Relaxed structures from a DFT study of a single Cu adatom on one layer of pseudomorphic Cu on Mo(110)

They can include metastable forms and reference structures, such as a clean host or a free molecule. Learned potentials proposed many of the starting structures, and made any amorphous part.

A clean slab (Cu16Mo48), relaxed in r2SCAN+rVV10 with the first 32 atoms held:
64
Lattice="10.8887 0 0 -3.6296 10.266 0 0 0 22.2" pbc="T T F"
Mo 0 0 2
Mo 2.722 0 2
Mo 5.444 0 2
Mo 8.166 0 2
Mo -0.907 2.567 2
Mo 1.815 2.567 2
Mo 4.537 2.567 2
Mo 7.259 2.567 2
Mo -1.815 5.133 2
Mo 0.907 5.133 2
Mo 3.63 5.133 2
Mo 6.352 5.133 2
Mo -2.722 7.7 2
Mo 0 7.7 2
Mo 2.722 7.7 2
Mo 5.444 7.7 2
Mo 0.907 1.283 4.223
Mo 3.63 1.283 4.223
Mo 6.352 1.283 4.223
Mo 9.074 1.283 4.223
Mo 0 3.85 4.223
Mo 2.722 3.85 4.223
Mo 5.444 3.85 4.223
Mo 8.166 3.85 4.223
Mo -0.907 6.416 4.223
Mo 1.815 6.416 4.223
Mo 4.537 6.416 4.223
Mo 7.259 6.416 4.223
Mo -1.815 8.983 4.223
Mo 0.907 8.983 4.223
Mo 3.63 8.983 4.223
Mo 6.352 8.983 4.223
Mo 0 0 6.407
Mo 2.722 0 6.407
Mo 5.444 0 6.407
Mo 8.166 0 6.407
Mo -0.907 2.567 6.407
Mo 1.815 2.567 6.407
Mo 4.537 2.567 6.407
Mo 7.259 2.567 6.407
Mo -1.815 5.133 6.407
Mo 0.907 5.133 6.407
Mo 3.63 5.133 6.407
Mo 6.352 5.133 6.407
Mo -2.722 7.7 6.407
Mo 0 7.7 6.407
Mo 2.722 7.7 6.407
Mo 5.444 7.7 6.407
Cu 0.907 1.283 8.411
Cu 3.63 1.283 8.411
Cu 6.352 1.283 8.411
Cu 9.074 1.283 8.411
Cu 0 3.85 8.411
Cu 2.722 3.85 8.411
Cu 5.444 3.85 8.411
Cu 8.166 3.85 8.411
Cu -0.907 6.416 8.411
Cu 1.815 6.416 8.411
Cu 4.537 6.416 8.411
Cu 7.259 6.416 8.411
Cu -1.815 8.983 8.411
Cu 0.907 8.983 8.411
Cu 3.63 8.983 8.411
Cu 6.352 8.983 8.411

A clean slab (Cu16Mo48), relaxed in PBEsol with the first 32 atoms held:
64
Lattice="10.8412 0 0 -3.6138 10.2212 0 0 0 22.1032" pbc="T T F"
Mo 0 0 1.991
Mo 2.71 0 1.991
Mo 5.421 0 1.991
Mo 8.131 0 1.991
Mo -0.903 2.555 1.991
Mo 1.807 2.555 1.991
Mo 4.517 2.555 1.991
Mo 7.228 2.555 1.991
Mo -1.807 5.111 1.991
Mo 0.903 5.111 1.991
Mo 3.614 5.111 1.991
Mo 6.324 5.111 1.991
Mo -2.71 7.666 1.991
Mo 0 7.666 1.991
Mo 2.71 7.666 1.991
Mo 5.421 7.666 1.991
Mo 0.903 1.278 4.204
Mo 3.614 1.278 4.204
Mo 6.324 1.278 4.204
Mo 9.034 1.278 4.204
Mo 0 3.833 4.204
Mo 2.71 3.833 4.204
Mo 5.421 3.833 4.204
Mo 8.131 3.833 4.204
Mo -0.903 6.388 4.204
Mo 1.807 6.388 4.204
Mo 4.517 6.388 4.204
Mo 7.228 6.388 4.204
Mo -1.807 8.944 4.204
Mo 0.903 8.944 4.204
Mo 3.614 8.944 4.204
Mo 6.324 8.944 4.204
Mo 0 0 6.378
Mo 2.71 0 6.378
Mo 5.421 0 6.378
Mo 8.131 0 6.378
Mo -0.903 2.555 6.378
Mo 1.807 2.555 6.378
Mo 4.517 2.555 6.378
Mo 7.228 2.555 6.378
Mo -1.807 5.111 6.378
Mo 0.903 5.111 6.378
Mo 3.614 5.111 6.378
Mo 6.324 5.111 6.378
Mo -2.71 7.666 6.378
Mo 0 7.666 6.378
Mo 2.71 7.666 6.378
Mo 5.421 7.666 6.378
Cu 0.903 1.278 8.381
Cu 3.614 1.278 8.381
Cu 6.324 1.278 8.381
Cu 9.034 1.278 8.381
Cu 0 3.833 8.381
Cu 2.71 3.833 8.381
Cu 5.421 3.833 8.381
Cu 8.131 3.833 8.381
Cu -0.903 6.388 8.381
Cu 1.807 6.388 8.381
Cu 4.517 6.388 8.381
Cu 7.228 6.388 8.381
Cu -1.807 8.944 8.381
Cu 0.903 8.944 8.381
Cu 3.614 8.944 8.381
Cu 6.324 8.944 8.381

A clean slab (Cu16Mo48), relaxed in RPBE with the first 32 atoms held:
64
Lattice="10.9981 0 0 -3.666 10.3691 0 0 0 22.4231" pbc="T T F"
Mo 0 0 2.02
Mo 2.75 0 2.02
Mo 5.499 0 2.02
Mo 8.249 0 2.02
Mo -0.916 2.592 2.02
Mo 1.833 2.592 2.02
Mo 4.583 2.592 2.02
Mo 7.332 2.592 2.02
Mo -1.833 5.185 2.02
Mo 0.917 5.185 2.02
Mo 3.666 5.185 2.02
Mo 6.416 5.185 2.02
Mo -2.749 7.777 2.02
Mo 0 7.777 2.02
Mo 2.75 7.777 2.02
Mo 5.499 7.777 2.02
Mo 0.916 1.296 4.265
Mo 3.666 1.296 4.265
Mo 6.416 1.296 4.265
Mo 9.165 1.296 4.265
Mo 0 3.888 4.265
Mo 2.75 3.888 4.265
Mo 5.499 3.888 4.265
Mo 8.249 3.888 4.265
Mo -0.916 6.481 4.265
Mo 1.833 6.481 4.265
Mo 4.583 6.481 4.265
Mo 7.332 6.481 4.265
Mo -1.833 9.073 4.265
Mo 0.916 9.073 4.265
Mo 3.666 9.073 4.265
Mo 6.416 9.073 4.265
Mo 0 0 6.466
Mo 2.75 0 6.466
Mo 5.499 0 6.466
Mo 8.249 0 6.466
Mo -0.916 2.592 6.466
Mo 1.833 2.592 6.466
Mo 4.583 2.592 6.466
Mo 7.332 2.592 6.466
Mo -1.833 5.185 6.466
Mo 0.917 5.185 6.466
Mo 3.666 5.185 6.466
Mo 6.416 5.185 6.466
Mo -2.749 7.777 6.466
Mo 0 7.777 6.466
Mo 2.75 7.777 6.466
Mo 5.499 7.777 6.466
Cu 0.916 1.296 8.539
Cu 3.666 1.296 8.539
Cu 6.416 1.296 8.539
Cu 9.165 1.296 8.539
Cu 0 3.888 8.539
Cu 2.75 3.888 8.539
Cu 5.499 3.888 8.539
Cu 8.249 3.888 8.539
Cu -0.916 6.481 8.539
Cu 1.833 6.481 8.539
Cu 4.583 6.481 8.539
Cu 7.332 6.481 8.539
Cu -1.833 9.073 8.539
Cu 0.916 9.073 8.539
Cu 3.666 9.073 8.539
Cu 6.416 9.073 8.539
